Relaxed structures from a DFT study of the gas-phase protolysis NiCp2 + HCl → NiCpCl + CpH

They can include metastable forms and fragments. Learned potentials proposed many of the starting structures.

The products' complex (10 C, 1 Cl, 11 H and 1 Ni atoms, triplet), relaxed in ωB97X-D3(BJ):
23
pbc="F F F"
Ni -1.273 0.021 -0.172
C 2.482 -0.552 -0.639
H 3.448 -0.504 -0.131
C 1.668 -1.625 -0.711
H 1.853 -2.61 -0.278
C 0.464 -1.265 -1.482
H -0.336 -1.952 -1.77
C 0.551 0.043 -1.858
H -0.146 0.562 -2.519
C 1.86 0.605 -1.372
H 2.483 0.919 -2.231
C 0.008 0.492 1.533
H 1.095 0.449 1.48
C -0.808 1.618 1.234
H -0.457 2.603 0.925
C -2.171 1.236 1.422
H -3.043 1.861 1.235
C -2.194 -0.127 1.814
H -3.088 -0.727 1.981
C -0.847 -0.595 1.868
H -0.527 -1.603 2.13
Cl -2.761 -0.35 -1.721
H 1.738 1.501 -0.738
